Relaxed structures: F-43m AlSb(110) on F-43m ScAuSn(110)

1 cell of AlSb(110) on 1 of ScAuSn(110), with [1-10] along [1-10]; the film is strained by +4.6% and +4.6% in the plane and −2.5% along its normal. The learned potential PET-MAD placed the film on the substrate, for up to three pairs of terminations. DFT then relaxed up to 6 Å on each side of the interface, with the rest of the substrate held and the rest of the film rigid, and the same atoms of each slab alone.

The strained slab of F-43m AlSb(110) alone (11 Al and 11 Sb atoms), relaxed in r2SCAN+rVV10:
22
Lattice="4.5607 0 0 0 6.4499 0 0 0 34.56" pbc="T T F"
Sb 2.276 6.426 6.516
Al 4.553 5.199 7.268
Al 2.275 1.495 8.724
Sb 4.556 3.033 8.794
Al 4.552 4.757 10.903
Sb 2.276 6.324 10.903
Al 2.272 1.526 13.029
Sb 4.551 3.086 13.029
Al 4.552 4.75 15.154
Sb 2.271 6.311 15.155
Al 2.272 1.526 17.279
Sb 4.551 3.086 17.28
Al 4.552 4.75 19.405
Sb 2.271 6.311 19.405
Al 2.272 1.526 21.53
Sb 4.551 3.086 21.531
Al 4.557 4.756 23.656
Sb 2.275 6.321 23.654
Al 2.278 1.489 25.834
Sb 4.556 3.029 25.766
Al 4.549 5.187 27.305
Sb 2.268 6.423 28.044
